Relaxed structures: P42/mnm TiO2(110) on F-43m BN(110)

3 cells of TiO2(110) on 6 of BN(110), with [1-10] along [1-1-1]; the film is strained by −0.3% and −3.6% in the plane and +0.3% along its normal. The learned potential PET-MAD placed the film on the substrate, for up to three pairs of terminations. DFT then relaxed up to 6 Å on each side of the interface, with the rest of the substrate held and the rest of the film rigid, and the same atoms of each slab alone.

The strained slab of P42/mnm TiO2(110) alone (72 O and 36 Ti atoms), relaxed in r2SCAN+rVV10:
108
Lattice="5.1061 3.6106 0 -5.1061 7.2211 0 0 0 32" pbc="T T F"
O -1.309 2.258 6.534
O -3.012 4.664 6.534
O -4.714 7.071 6.534
Ti -0.455 1.05 7.599
Ti -2.157 3.458 7.599
Ti -3.859 5.865 7.599
O 1.132 2.183 7.702
O 3.055 3.543 7.707
O -0.57 4.59 7.702
O 1.353 5.95 7.707
O -2.272 6.997 7.702
O -0.349 8.357 7.707
Ti 1.242 4.067 8.062
Ti -0.46 6.474 8.062
Ti -2.163 8.881 8.062
O -1.312 2.266 9.116
O -3.014 4.672 9.116
O -4.716 7.079 9.116
O 1.238 4.067 9.848
O -0.464 6.474 9.848
O -2.166 8.881 9.848
Ti -1.314 2.263 10.96
Ti -3.016 4.67 10.96
Ti -4.718 7.077 10.96
O 0.555 1.78 11.094
O 3.623 3.95 11.091
O -1.147 4.187 11.094
O 1.921 6.357 11.091
O -2.849 6.594 11.095
O 0.219 8.764 11.091
Ti 2.089 2.866 11.226
Ti 0.387 5.273 11.226
Ti -1.315 7.68 11.226
O 1.239 4.07 12.403
O -0.463 6.477 12.403
O -2.165 8.884 12.403
O -1.315 2.264 13.092
O -3.017 4.671 13.092
O -4.719 7.078 13.092
Ti -0.462 1.061 14.374
O 1.091 2.157 14.376
Ti -2.164 3.468 14.374
O 3.088 3.577 14.371
Ti 1.239 4.069 14.373
O -0.611 4.564 14.376
Ti -3.866 5.875 14.374
O 1.386 5.984 14.371
Ti -0.463 6.476 14.373
O -2.313 6.971 14.376
O -0.316 8.391 14.371
Ti -2.165 8.883 14.373
O -1.314 2.264 15.656
O -3.016 4.671 15.656
O -4.718 7.078 15.656
O 1.238 4.069 16.344
O -0.464 6.476 16.344
O -2.166 8.883 16.344
O 0.535 1.771 17.624
Ti -1.314 2.264 17.626
Ti 2.091 2.866 17.627
O 3.644 3.962 17.629
O -1.167 4.178 17.624
Ti -3.016 4.671 17.626
Ti 0.389 5.273 17.627
O 1.942 6.369 17.629
O -2.869 6.585 17.624
Ti -4.718 7.078 17.626
Ti -1.313 7.68 17.627
O 0.24 8.776 17.629
O 1.239 4.07 18.909
O -0.463 6.477 18.909
O -2.165 8.884 18.909
O -1.315 2.264 19.597
O -3.017 4.671 19.597
O -4.719 7.078 19.597
Ti -0.457 1.063 20.765
Ti -2.159 3.47 20.765
Ti -3.861 5.877 20.765
O 1.07 2.146 20.919
O 3.11 3.588 20.923
O -0.632 4.553 20.919
O 1.408 5.995 20.923
O -2.334 6.96 20.919
O -0.294 8.403 20.923
Ti 1.244 4.069 21.053
Ti -0.458 6.476 21.053
Ti -2.16 8.883 21.053
O -1.314 2.266 22.141
O -3.016 4.673 22.141
O -4.718 7.08 22.141
O 1.233 4.065 22.895
O -0.469 6.472 22.895
O -2.171 8.879 22.895
Ti -1.314 2.262 23.921
Ti -3.016 4.669 23.921
Ti -4.718 7.076 23.921
O 0.498 1.74 24.289
O 3.677 3.985 24.274
O -1.204 4.147 24.289
O 1.975 6.392 24.274
O -2.906 6.554 24.289
O 0.273 8.8 24.274
Ti 2.091 2.859 24.406
Ti 0.389 5.266 24.406
Ti -1.313 7.673 24.406
O 1.242 4.068 25.47
O -0.46 6.475 25.47
O -2.162 8.882 25.47
